Relaxed structures: P63/mcm Nb5N6(10-12) on P-6m2 WC(11-20)

1 cell of Nb5N6(10-12) on 5 of WC(11-20), with [1-210] along [1-100]; the film is strained by +3.0% and −3.2% in the plane and +0.2% along its normal. The learned potential PET-MAD placed the film on the substrate, for up to three pairs of terminations. DFT then relaxed up to 6 Å on each side of the interface, with the rest of the substrate held and the rest of the film rigid, and the same atoms of each slab alone.

The interface (40 C, 48 N, 40 Nb and 40 W atoms), relaxed in r2SCAN+rVV10:
168
Lattice="0 5.0315 0 -14.1644 0 0 0 0 38.4" pbc="T T F"
W -11.332 2.423 7.046
W -8.499 2.423 7.046
W -5.666 2.423 7.046
W -2.833 2.423 7.046
W 0 2.423 7.046
C -12.747 0.961 7.079
C -9.914 0.961 7.079
C -7.081 0.961 7.079
C -4.248 0.961 7.079
C -1.415 0.961 7.079
W -11.331 0.006 8.343
W -8.498 0.006 8.343
W -5.665 0.006 8.343
W -2.832 0.006 8.343
W 0.001 0.006 8.343
C -12.749 3.365 8.374
C -9.916 3.365 8.374
C -7.083 3.365 8.374
C -4.25 3.365 8.374
C -1.417 3.365 8.374
C -12.75 0.836 9.844
C -9.917 0.836 9.844
C -7.084 0.836 9.844
C -4.251 0.836 9.844
C -1.418 0.836 9.844
W -11.332 2.526 9.844
W -8.499 2.526 9.844
W -5.666 2.526 9.844
W -2.833 2.526 9.844
W 0 2.526 9.844
W -11.331 0 11.289
W -8.498 0 11.289
W -5.665 0 11.289
W -2.832 0 11.289
W 0.001 0 11.289
C -12.75 3.351 11.293
C -9.917 3.351 11.293
C -7.084 3.351 11.293
C -4.252 3.351 11.293
C -1.419 3.351 11.293
C -12.75 0.836 12.734
C -9.919 0.845 12.729
C -7.081 0.849 12.728
C -4.243 0.848 12.739
C -1.417 0.837 12.743
W -11.335 2.513 12.742
W -8.499 2.517 12.744
W -5.661 2.524 12.754
W -2.829 2.515 12.764
W -0.002 2.508 12.757
W -8.505 0.002 14.162
W -5.662 0.015 14.171
C -12.757 3.331 14.2
C -1.415 3.332 14.232
C -9.914 3.356 14.188
C -7.08 3.359 14.193
C -4.241 3.359 14.22
W -11.333 5.029 14.176
W -2.824 5.03 14.193
W -0.002 5.008 14.189
C -12.737 0.803 15.618
C -9.952 0.853 15.623
C -7.111 0.881 15.605
C -4.217 0.875 15.648
C -1.397 0.803 15.665
W -11.325 2.507 15.653
W -8.505 2.533 15.671
W -2.834 2.535 15.726
W -0.002 2.475 15.706
W -5.661 2.562 15.678
C -7.138 3.544 16.91
W -5.667 0.022 16.963
C -12.638 3.329 17.017
C -4.242 3.542 17.034
W -14.108 4.896 17.011
W -8.565 4.983 16.96
C -10.029 3.41 17.12
W -11.352 4.997 17.067
W -2.764 5.029 17.101
C -1.389 3.348 17.252
N -12.716 0.71 18.477
N -5.601 1.277 18.577
Nb -11.521 2.479 18.673
Nb -0.593 1.588 18.802
N -9.536 1.183 18.888
N -2.558 0.615 19.038
Nb -7.395 0.362 19.176
Nb -4.446 4.674 19.381
N -13.581 3.152 19.586
N -6.547 3.799 19.845
Nb -1.482 3.929 19.835
Nb -8.709 2.999 19.861
N -10.688 3.805 20.142
N -3.563 3.04 20.229
Nb -12.626 4.717 20.341
Nb -5.621 2.153 20.39
N -0.468 0.568 20.75
N -7.64 1.429 20.876
Nb -9.66 0.483 20.981
Nb -2.516 1.422 21.026
N -11.611 1.324 21.212
N -4.484 0.546 21.299
N -1.519 3.095 21.902
N -8.691 3.852 21.92
Nb -10.714 3.01 22.163
Nb -3.558 3.902 22.227
N -12.715 3.939 22.391
N -5.608 2.995 22.454
Nb -0.478 4.725 22.639
Nb -7.564 2.254 22.725
N -2.479 0.539 23.043
N -9.62 1.366 23.002
Nb -11.696 0.593 23.28
Nb -4.591 1.323 23.317
N -6.693 0.547 23.586
N -13.765 1.377 23.583
Nb -1.571 2.212 23.886
Nb -8.727 4.75 23.866
N -3.573 3.013 24.172
N -10.669 3.942 24.169
Nb -12.688 3.056 24.398
Nb -5.601 3.904 24.401
N -7.63 3.065 24.674
N -0.537 3.882 24.672
N -4.638 0.559 25.336
N -11.712 1.376 25.334
Nb -13.736 0.534 25.603
Nb -6.65 1.384 25.607
N -8.67 0.502 25.838
N -1.602 1.427 25.834
Nb -3.599 2.245 26.133
Nb -10.674 4.718 26.131
N -5.589 3.06 26.408
N -12.667 3.898 26.408
Nb -0.549 3.108 26.704
Nb -7.632 3.845 26.706
N -9.683 3.057 26.98
N -2.597 3.904 26.979
Nb -11.703 2.24 27.273
Nb -4.616 4.713 27.273
N -6.609 0.491 27.587
N -13.692 1.434 27.583
Nb -1.526 0.546 27.797
Nb -8.608 1.378 27.799
N -10.634 0.567 28.07
N -3.551 1.36 28.07
N -7.658 3.091 28.801
N -0.574 3.865 28.799
Nb -2.593 3.049 28.971
Nb -9.676 3.906 28.971
N -11.726 3.045 29.199
N -4.643 3.914 29.201
Nb -13.609 2.044 29.677
Nb -6.527 4.915 29.678
N -8.594 0.564 29.881
N -1.51 1.361 29.883
Nb -3.547 0.594 30.012
Nb -10.633 1.331 30.009
N -12.612 0.522 30.494
N -5.533 1.402 30.492
Nb -7.808 2.418 30.607
Nb -0.721 4.54 30.604
N -9.736 2.967 31.017
Nb -4.663 3.112 31.02
Nb -11.745 3.844 31.021
N -2.651 3.991 31.014
N -13.654 3.209 31.388
N -6.572 3.742 31.39

The strained slab of P63/mcm Nb5N6(10-12) alone (48 N and 40 Nb atoms), relaxed in r2SCAN+rVV10:
88
Lattice="0 5.0315 0 -14.1644 0 0 0 0 25.92" pbc="T T F"
N -12.487 0.662 6.449
N -5.405 1.008 6.45
N -2.316 0.336 6.968
Nb -7.317 0.459 6.953
Nb -0.235 1.21 6.951
N -9.396 1.332 6.968
Nb -11.276 1.913 7.301
Nb -4.196 4.786 7.301
N -13.59 2.941 7.48
N -6.506 3.76 7.482
Nb -8.47 2.955 7.995
Nb -1.389 3.745 7.994
N -3.495 2.95 8.105
N -10.577 3.75 8.105
Nb -5.601 2.168 8.266
Nb -12.684 4.532 8.263
N -0.35 0.48 8.792
N -7.432 1.189 8.795
Nb -9.481 0.373 8.986
Nb -2.4 1.295 8.985
N -4.394 0.455 9.147
N -11.476 1.214 9.146
N -1.464 2.956 9.915
N -8.546 3.742 9.916
Nb -10.566 2.929 10.156
Nb -3.483 3.771 10.156
N -5.49 2.895 10.346
N -12.574 3.805 10.342
Nb -7.413 2.107 10.607
Nb -0.332 4.59 10.602
N -2.389 0.431 10.976
N -9.472 1.235 10.977
Nb -11.565 0.47 11.241
Nb -4.481 1.2 11.242
N -6.559 0.422 11.548
N -13.641 1.246 11.545
Nb -1.465 2.096 11.852
Nb -8.551 4.598 11.853
N -3.443 2.885 12.128
N -10.538 3.814 12.126
Nb -12.557 2.928 12.355
Nb -5.47 3.776 12.357
N -7.499 2.937 12.63
N -0.406 3.754 12.629
N -4.507 0.431 13.293
N -11.581 1.248 13.29
Nb -13.605 0.406 13.56
Nb -6.52 1.256 13.564
N -8.539 0.374 13.794
N -1.471 1.298 13.791
Nb -3.469 2.116 14.09
Nb -10.543 4.59 14.087
N -5.459 2.932 14.365
N -12.537 3.77 14.364
Nb -0.418 2.98 14.66
Nb -7.501 3.717 14.663
N -9.553 2.929 14.937
N -2.467 3.776 14.936
Nb -11.573 2.112 15.229
Nb -4.486 4.585 15.229
N -6.478 0.363 15.543
N -13.562 1.306 15.54
Nb -1.395 0.418 15.754
Nb -8.478 1.25 15.756
N -10.504 0.439 16.027
N -3.42 1.232 16.027
N -7.528 2.963 16.758
N -0.443 3.737 16.756
Nb -2.463 2.921 16.928
Nb -9.546 3.778 16.927
N -11.596 2.917 17.156
N -4.512 3.786 17.157
Nb -13.479 1.916 17.634
Nb -6.397 4.786 17.635
N -8.463 0.436 17.837
N -1.38 1.233 17.84
Nb -3.417 0.466 17.968
Nb -10.503 1.203 17.966
N -5.402 1.274 18.449
N -12.481 0.394 18.45
Nb -7.677 2.289 18.564
Nb -0.591 4.412 18.561
N -9.605 2.839 18.974
Nb -4.532 2.984 18.976
Nb -11.614 3.716 18.978
N -2.52 3.863 18.971
N -13.524 3.081 19.345
N -6.441 3.614 19.347
